Relaxed structures: amorphous Si76Sr14Al5B5 oxide

A learned potential made each cell by melting and quenching, and DFT then relaxed it at 0 K.

A cell of the glass, with its volume free (Al2B2O65Si27Sr5), relaxed in r2SCAN+rVV10:
101
Lattice="11.3305 0 0 0 11.3305 0 0 0 11.3305" pbc="T T T"
Si 0.75 5.829 0.427
Si 5.49 10.329 0.362
O 0.255 4.291 0.528
O 5.709 8.784 0.793
Sr 2.651 9.285 1.2
O 3.629 6.781 1.25
O 9.987 8.913 1.269
Si 8.915 1.629 1.484
O 0.858 11.27 1.46
O 9.786 0.274 1.631
O 9.819 2.885 1.784
O 1.249 6.423 1.849
O 5.701 11.049 1.848
O 8.854 6.702 1.975
B 1.667 0.893 2.112
Al 0.108 3.43 2.096
B 10.956 11.141 2.115
O 1.278 2.15 2.198
O 7.507 4.481 2.223
O 7.562 1.58 2.373
O 3.117 4.444 2.434
Si 2.749 5.964 2.403
Si 9.149 8.244 2.49
Al 6.014 8.332 2.467
O 2.844 0.344 2.656
O 7.715 8.879 2.821
Si 6.399 0.638 2.922
Si 7.732 5.905 2.877
O 6.258 6.634 2.9
Sr 5.312 4.175 3.204
O 4.399 8.781 3.256
O 5.145 1.605 3.443
O 11.026 10.667 3.398
O 0.076 4.507 3.455
O 1.683 8.896 3.604
O 10.298 8.213 3.682
Si 3.744 0.872 3.908
O 2.985 6.675 3.869
Si 3.149 8.263 4.139
Si 0.141 9.255 4.067
O 6.921 11.141 4.2
O 8.37 6.036 4.403
O 2.836 1.957 4.643
O 4.201 11.045 4.941
Si 0.275 4.155 4.987
O 8.812 1.402 5.117
O 11.22 2.56 5.159
Si 7.881 0.108 5.441
O 1.839 4.291 5.443
O 6.323 5.236 5.646
Si 2.873 3.127 5.735
O 4.364 3.745 5.715
O 3.24 8.729 5.696
O 0.152 9.525 5.666
O 8.883 10.201 5.747
Si 7.687 6.132 5.855
Si 10.063 1.876 6.042
O 10.823 4.983 6.128
Si 4.039 10.052 6.218
O 7.193 7.624 6.265
Si 10.323 10.281 6.505
O 10.678 0.526 6.735
Si 5.606 4.213 6.662
O 6.975 0.393 6.751
O 6.572 2.943 6.862
O 5.365 9.473 6.938
O 9.534 2.937 7.131
O 8.534 5.469 7.067
O 2.564 2.436 7.173
O 3.124 10.953 7.267
Si 9.856 4.545 7.39
Si 6.462 8.385 7.51
Si 6.385 1.569 7.683
O 10.231 9.533 7.926
Si 3.215 1.15 7.99
O 4.812 1.385 7.997
O 5.142 4.838 8.046
O 7.582 9.22 8.32
O 5.752 7.317 8.478
O 10.523 4.607 8.839
Si 8.999 9.554 8.999
O 7.165 1.618 9.075
Si 5.795 5.837 9.215
O 2.34 1.15 9.304
Sr 2.221 9.967 9.438
Sr 1.225 3.454 9.526
O 8.973 11.074 9.576
O 7.178 5.383 9.786
O 9.377 8.475 10.118
Si 7.785 0.652 10.202
O 4.613 5.76 10.332
O 3.184 8.072 10.342
O 2.029 5.717 10.728
O 6.701 10.972 10.803
Si 3.434 6.649 10.934
O 0.612 9.125 10.912
O 4.041 10.643 11.118
O 10.829 6.717 11.246
Si 10.595 8.364 11.191
O 8.41 1.715 11.263
Sr 8.847 4.824 11.26

A cell of the glass, with its volume free (Al2B2O65Si27Sr5), relaxed in r2SCAN+rVV10:
101
Lattice="11.4721 0 0 0 11.4721 0 0 0 11.4721" pbc="T T T"
Si 8.168 10.291 0.233
O 9.151 0.035 0.325
Al 0.604 9.111 0.531
Si 5.685 0.205 0.577
O 1.778 7.825 0.566
Si 3.347 7.945 0.601
O 6.21 1.729 0.715
O 1.414 10.656 0.719
O 5.447 4.306 0.828
O 4.056 6.482 0.801
O 8.639 8.842 0.894
O 2.85 4.028 1
Sr 7.696 5.925 1.036
O 6.781 10.618 1.072
Si 1.49 3.185 1.163
Si 4.093 4.985 1.394
O 4.36 0.017 1.459
Sr 9.083 2.18 1.474
O 1.79 1.716 1.764
O 3.896 8.899 1.819
O 0.399 4.149 1.91
O 11.097 8.71 1.894
Si 1.421 0.124 2.001
Si 9.565 8.786 2.252
Si 3.928 10.361 2.538
O 11.448 0.164 2.688
O 8.078 4.068 2.725
O 4.029 5.089 3.032
O 9.069 7.453 3.064
O 2.476 10.907 3.088
O 6.582 6.183 3.204
O 9.277 10.057 3.204
Si 0.474 4.43 3.501
O 9.414 1.085 3.75
Si 10.305 11.215 3.747
O 4.959 10.352 3.79
Si 7.367 4.918 3.858
O 6.755 1.82 4.008
O 1.906 3.82 3.953
O 10.716 3.587 4.073
O 0.395 5.949 4.084
Si 3.449 4.164 4.226
O 4.234 2.773 4.447
Si 8.732 7.199 4.659
Al 8.242 1.55 4.896
Si 5.79 2.673 4.943
O 6.297 4.227 4.933
O 8.491 5.612 4.861
Sr 5.347 7.209 4.943
B 4.618 10.112 5.123
O 10.88 10.703 5.146
O 7.656 8.142 5.363
O 3.773 9.113 5.431
O 10.181 7.439 5.492
Si 10.322 3.454 5.647
O 3.589 5.104 5.599
Si 11.341 6.303 5.597
O 8.837 2.928 5.815
O 7.82 0.205 5.964
Sr 1.458 9.841 5.971
O 5.217 10.87 6.107
O 11.302 2.24 6.177
O 10.867 4.896 6.299
O 5.876 1.937 6.419
O 1.101 7.049 6.404
O 2.285 3.12 6.619
Sr 9.208 9.723 6.597
Si 6.362 0.39 6.657
Si 3.18 4.393 7.026
Si 1.085 2.173 7.137
O 1.755 0.663 7.305
O 4.485 3.895 7.825
O 11.373 9.438 7.803
Si 1.774 6.875 7.906
O 2.324 5.372 7.964
O 3.083 7.832 8.118
O 6.67 11.46 8.203
O 4.051 1.308 8.482
Si 2.726 0.373 8.637
O 0.625 2.713 8.598
O 5.397 9.238 8.728
O 2.993 10.277 8.681
O 9.529 7.934 8.789
Si 4.335 2.824 9.046
O 0.618 7.158 8.981
Si 11.14 8.51 9.064
Si 3.834 8.932 9.074
Si 6.268 10.467 9.409
B 8.612 7.405 9.533
O 2.951 3.241 9.81
O 1.898 0.882 9.929
Si 1.522 2.468 9.916
O 5.598 2.96 9.993
O 7.748 6.821 10.184
O 7.605 9.916 10.155
O 11.159 9.07 10.53
O 5.363 11.293 10.486
O 3.84 8.532 10.624
O 0.732 2.956 11.213
Si 6.318 3.18 11.438
O 7.805 3.69 11.396

A cell of the glass, with its volume free (Al2B2O65Si27Sr5), relaxed in r2SCAN+rVV10:
101
Lattice="11.2979 0 0 0 11.2979 0 0 0 11.2979" pbc="T T T"
O 0.341 0.52 0.113
Si 7.234 8.045 0.129
O 8.897 4.961 0.391
Si 3.307 6.188 0.416
Si 9.623 6.413 0.503
Si 5.475 4.16 0.634
O 8.447 2.482 0.85
Si 2.947 2.372 0.946
O 4.55 2.806 0.88
O 4.658 5.493 0.946
O 1.584 9.613 0.87
O 2.789 0.739 0.98
O 3.22 7.694 0.95
O 6.418 9.111 1.024
O 8.393 7.361 1.062
O 2.245 5.3 1.223
Si 1.333 11.199 1.165
O 10.971 6.282 1.326
Si 8.29 3.962 1.474
O 6.665 4.04 1.73
Si 2.13 8.454 1.859
O 2.282 2.931 2.321
Sr 6.488 1.409 2.395
Si 2.181 4.522 2.643
B 0.206 6.335 2.63
Si 6.598 9.598 2.624
O 1.133 7.499 2.735
O 0.797 11.23 2.694
O 5.182 10.557 2.812
O 7.756 10.656 2.798
O 8.885 4.282 2.951
O 3.002 9.094 3.05
O 0.816 5.126 3.211
O 10.336 6.44 3.581
O 3.386 4.786 3.741
O 6.417 8.385 3.656
Si 3.952 10.192 3.819
O 3.018 0.194 4.032
Si 9.48 5.07 4.225
Si 1.4 11.176 4.222
O 7.445 1.69 4.583
O 5.151 2.833 4.573
O 9.46 8.862 4.652
O 0.709 1.191 4.919
Si 9.876 7.417 4.941
Sr 8.914 11.071 4.941
Si 3.918 3.809 4.968
Sr 2.255 7.656 5.037
O 4.316 9.38 5.15
O 1.183 9.866 5.11
O 10.188 3.985 5.164
O 8.741 6.183 5.19
Al 5.918 8.596 5.329
O 2.665 2.935 5.437
Si 6.245 2.05 5.561
O 11.209 7.19 5.897
Si 1.542 1.978 6.075
O 4.477 4.731 6.146
O 6.929 9.807 6.085
O 5.497 0.731 6.189
O 5.383 7.182 6.179
Si 10.415 3.694 6.775
O 0.542 2.928 6.881
O 6.729 2.921 6.881
O 2.17 0.759 6.968
Si 4.704 6.047 7.041
Si 6.385 10.953 7.118
O 9.318 2.636 7.278
O 7.759 0.575 7.438
O 3.148 6.448 7.459
O 10.436 5.039 7.611
Al 10.859 6.692 7.559
Sr 1.173 9.765 7.719
Si 7.868 2.174 7.802
O 9.597 7.841 7.95
B 2.653 0.853 8.294
O 5.399 5.731 8.444
O 5.681 10.409 8.401
O 1 7.108 8.497
O 2.745 2.173 8.725
Si 2.207 6.072 8.771
O 11.155 11.182 8.789
O 1.69 4.548 8.887
O 2.881 11.067 9.015
O 7.869 6.136 9.093
Si 8.841 7.453 9.288
O 7.692 2.474 9.383
Si 1.639 3.052 9.515
O 0.163 2.398 9.633
Si 6.406 5.804 9.681
Si 10.893 0.868 9.98
O 3.084 6.295 10.125
O 7.996 8.611 10.089
O 10.003 6.936 10.327
O 9.335 0.821 10.405
O 6.14 4.393 10.478
Sr 4.86 10.726 10.465
Si 7.988 1.608 10.757
O 6.135 7.012 10.771
O 2.234 3.104 11.027
O 6.679 0.846 11.245

A cell of the glass, with its volume free (AlBO64Si28Sr5), relaxed in r2SCAN+rVV10:
99
Lattice="11.5632 0 0 0 11.5632 0 0 0 11.5632" pbc="T T T"
O 10.108 1.573 0.123
Si 7.813 7.468 0.059
Si 3.028 4.743 0.243
O 6.356 6.838 0.154
O 8.811 6.226 0.435
Si 0.056 1.361 0.552
O 10.635 4.488 0.626
O 3.126 0.269 0.676
O 11.097 8.868 0.788
O 1.609 4.896 0.964
O 7.985 8.786 1.008
Si 8.255 10.369 0.987
O 0.279 11.419 1.096
O 4.115 4.114 1.276
Sr 4.701 7.983 1.451
O 0.504 2.511 1.59
Si 0.307 4.135 1.553
O 6.978 11.13 1.682
Si 11.06 10.159 1.755
O 9.522 10.616 1.956
Si 3.443 0.408 2.265
O 4.181 1.826 2.511
O 4.601 10.864 2.57
Si 4.024 3.435 2.763
Si 6.14 10.875 3.034
O 0.139 4.603 3.096
O 2.223 0.075 3.211
O 0.21 9.892 3.165
O 2.551 3.641 3.389
O 3.691 7.214 3.459
O 5.207 4.06 3.649
O 6.35 9.466 3.889
Si 1.053 10.924 4.106
Si 1.313 4.327 4.183
O 6.747 0.2 4.28
O 0.151 0.528 4.7
O 1.839 5.721 4.837
Si 3.256 6.633 4.844
Si 7.02 10.358 5.142
O 1.7 9.95 5.206
Si 5.221 4.258 5.307
O 8.506 9.77 5.343
O 0.757 3.445 5.411
O 4.304 5.616 5.607
O 4.165 3.032 5.682
Al 0.551 1.745 5.868
O 6.63 4.218 5.996
O 2.781 7.682 6.045
O 10.627 8.522 6.311
O 2.166 1.355 6.431
Si 2.507 9.24 6.387
O 3.907 10.012 6.546
B 10.755 7.272 6.609
O 6.388 10.534 6.609
Si 9.245 9.399 6.731
Si 3.552 2.049 6.784
O 10.865 6.064 6.864
O 10.785 1.699 7.03
O 4.68 0.943 7.165
Sr 1.772 5.1 7.331
Si 4.967 10.929 7.311
Sr 8.57 4.477 7.396
O 9.632 10.772 7.42
O 8.454 8.291 7.567
O 1.676 9.35 7.773
Si 10.414 0.506 8.035
O 3.265 3.083 8.063
O 7.309 6.051 8.553
O 0.235 11.441 8.585
Si 7.533 7.602 8.758
O 6.158 8.439 8.791
O 4.983 10.644 8.906
Si 1.007 10.105 9.026
O 2.071 6.404 9.126
O 9.446 1.079 9.189
Si 3.797 2.875 9.596
O 11.543 9.083 9.747
O 3.813 8.321 9.798
Si 5.15 9.222 9.773
O 3.491 1.286 9.931
O 5.325 3.065 9.875
O 9.398 4.717 9.851
O 8.308 7.97 10.147
O 2.117 10.619 10.105
Si 2.777 7.187 10.274
O 2.827 3.791 10.517
Si 8.896 1.148 10.715
Sr 6.977 4.553 10.689
Si 2.391 0.481 10.791
O 11.055 6.698 10.766
Sr 5.759 0.635 10.939
O 1.089 1.426 10.866
O 7.646 2.087 10.894
Si 9.991 5.509 11.091
Si 0.162 8.119 11.055
O 8.434 11.145 11.129
O 5.521 9.717 11.236
O 1.753 7.949 11.32
O 3.591 6.198 11.35

A cell of the glass, with its volume free (Al2B2O65Si27Sr5), relaxed in r2SCAN+rVV10:
101
Lattice="11.1996 0 0 0 11.1996 0 0 0 11.1996" pbc="T T T"
Si 10.631 8.102 0.059
Sr 5.868 8.501 0.176
O 9.701 10.944 0.546
O 3.23 7.911 0.582
O 4.045 3.15 0.79
Si 7.394 3.72 0.839
O 6.978 2.111 1.06
O 3.059 0.27 1.183
O 8.841 4.078 1.448
O 3.845 5.561 1.553
O 6.218 4.446 1.675
O 10.496 8.146 1.672
Si 4.615 4.186 1.937
Si 3.057 6.901 1.894
O 1.485 6.604 2.089
Si 9.478 10.89 2.148
O 0.847 1.254 2.197
O 8.084 10.067 2.31
Si 2.207 0.398 2.534
Si 0.042 7.1 2.649
O 9.452 1.241 2.77
Si 9.541 4.478 2.848
O 10.216 5.927 2.928
O 1.834 10.013 2.856
O 10.801 3.476 3.032
O 6.043 8.672 3.15
Si 10.916 1.885 3.179
O 3.778 7.519 3.219
O 10.522 10.297 3.27
O 4.454 3.586 3.39
Si 7.187 9.769 3.652
O 3.024 0.984 3.751
Sr 6.649 2.325 3.843
Si 0.629 9.557 3.852
O 8.392 4.369 3.953
Si 5.215 7.537 4.049
O 0.375 7.967 3.972
O 6.406 11.088 4.032
O 6.069 6.207 4.054
O 0.247 1.647 4.689
O 8.127 9.111 4.801
Al 7.413 5.482 4.911
Sr 4.241 10.565 4.944
Sr 3.172 2.842 5.27
O 1.181 9.94 5.329
O 4.91 8.143 5.528
O 6.652 4.186 5.79
O 8.328 6.676 5.767
O 5.193 1.431 5.878
O 7.878 1.299 5.971
B 0.15 2.075 6.006
Si 8.378 8.215 6.152
B 9.19 1.167 6.309
O 9.766 11.139 6.436
O 10.025 2.248 6.505
Si 1.634 9.24 6.728
Si 6.46 1.226 6.838
O 1.203 2.281 6.78
O 1.482 7.619 6.76
O 9.741 8.677 6.954
O 3.196 9.48 6.983
O 4.433 4.008 7.149
O 7.235 8.632 7.219
Si 6.108 3.962 7.263
Al 4.399 8.143 7.264
Si 10.229 10.085 7.577
O 6.44 11.074 7.708
O 6.601 2.519 7.793
O 4.25 6.526 7.846
O 0.645 9.971 7.81
O 2.1 5.237 7.884
Si 1.416 6.709 8.107
Si 3.7 5.069 8.169
O 6.497 5.09 8.318
Si 6.598 9.586 8.346
O 11.086 6.472 8.424
O 5.179 8.922 8.645
Sr 0.165 2.119 8.995
O 9.721 10.799 8.959
O 8.757 5.955 9.247
O 2.226 7.564 9.286
O 3.775 4.237 9.595
Si 10.299 5.64 9.598
O 10.727 4.127 9.715
Si 7.275 5.5 9.693
O 7.391 9.627 9.751
O 3.213 1.529 10.098
O 5.621 2.32 10.073
O 3.126 9.984 10.244
Si 8.83 10.411 10.327
O 7.867 0.657 10.36
Si 4.148 2.892 10.406
O 7.478 4.077 10.494
Si 2.334 8.578 10.548
O 6.479 6.533 10.568
O 9.41 8.831 10.559
Si 3.666 0.16 10.923
Si 6.502 1.25 10.921
O 10.72 6.525 10.929
O 0.83 8.908 10.98
O 5.32 0.067 11.142

A cell of the glass, with its volume free (Al2B2O65Si27Sr5), relaxed in r2SCAN+rVV10:
101
Lattice="11.1743 0 0 0 11.1743 0 0 0 11.1743" pbc="T T T"
Si 10.212 3.858 0.018
O 8.511 0.078 0.413
O 0.526 4.268 0.482
O 3.199 4.571 0.457
O 2.203 2.186 0.674
O 0.715 7.41 0.737
Si 7.787 7.369 0.672
Si 2.205 8.033 0.839
Sr 4.878 10.03 0.849
O 0.06 0.183 0.851
Si 1.921 3.733 1.108
O 9.106 4.356 1.093
Si 10.54 8.213 1.134
O 7.064 6.019 1.227
O 7.057 8.68 1.221
O 9.301 7.197 1.262
O 2.289 9.588 1.346
Si 8.251 0.64 1.941
O 3.11 7.226 1.919
O 6.584 1.018 1.991
Si 7.813 4.771 1.96
Al 0.892 10.413 2.032
O 6.681 3.647 2.232
O 9.129 1.863 2.379
O 10.926 9.087 2.45
O 1.708 3.641 2.7
Al 7.42 9.118 2.866
O 8.399 10.53 2.939
Si 6.256 2.286 2.987
B 2.877 6.791 3.203
O 5.75 9.422 3.213
O 4.69 2.298 3.447
O 8.351 5.216 3.457
O 1.788 6.04 3.53
O 1.275 11.077 3.575
O 8.217 7.915 3.818
Si 1.707 4.512 4.101
O 3.73 7.147 4.183
Sr 9.846 2.777 4.342
O 7.148 2.099 4.354
O 6.162 6.329 4.392
Si 7.781 6.462 4.376
O 3.87 10.542 4.387
Si 5.29 9.839 4.686
Si 2.4 11.105 4.714
Si 3.82 2.598 4.812
O 3.148 4.064 4.764
Sr 10.219 9.632 4.895
O 2.639 1.501 5.075
O 0.478 4.24 5.068
Si 4.936 6.991 5.215
O 6.389 10.867 5.3
O 9.07 0.598 5.376
Si 7.514 0.875 5.404
O 5.248 8.541 5.664
O 8.335 6.321 5.87
O 1.822 10.088 5.865
O 4.829 2.5 6.056
O 10.627 7.522 6.294
O 4.595 6.072 6.509
Si 9.109 7.508 6.767
O 8.45 8.965 6.829
O 7.17 1.495 6.885
Si 5.79 2.257 7.299
O 0.48 0.177 7.464
Sr 0.002 5.34 7.511
Si 1.764 10.324 7.479
O 3.217 10.932 7.886
O 6.127 3.674 7.979
Si 4.716 6.539 8.066
O 8.97 6.693 8.213
O 6.271 6.99 8.23
O 3.733 7.804 8.2
O 10.088 2.269 8.268
O 5.192 1.281 8.424
O 1.482 9.082 8.452
Sr 7.656 10.425 8.549
Si 11.013 1.016 8.698
O 1.495 6.428 8.843
Si 4.36 0.025 9.015
Si 7.597 6.578 9.049
Si 2.306 7.756 9.006
O 4.296 5.456 9.219
O 1.156 1.388 9.538
O 7.966 2.63 9.497
B 9.418 2.849 9.46
O 3.117 3.073 9.532
Si 6.771 3.701 9.487
O 10.051 11.13 9.492
O 9.883 4.292 9.63
O 5.401 10.129 9.555
O 7.371 5.16 9.733
Si 4.036 4.228 10.245
Si 2.478 1.788 10.313
O 7.744 7.634 10.258
O 3.544 0.551 10.36
O 5.511 3.551 10.534
O 2.869 8.047 10.549
O 9.992 2.306 10.737
O 10.096 9.215 11.109
Si 10.026 10.853 11.112
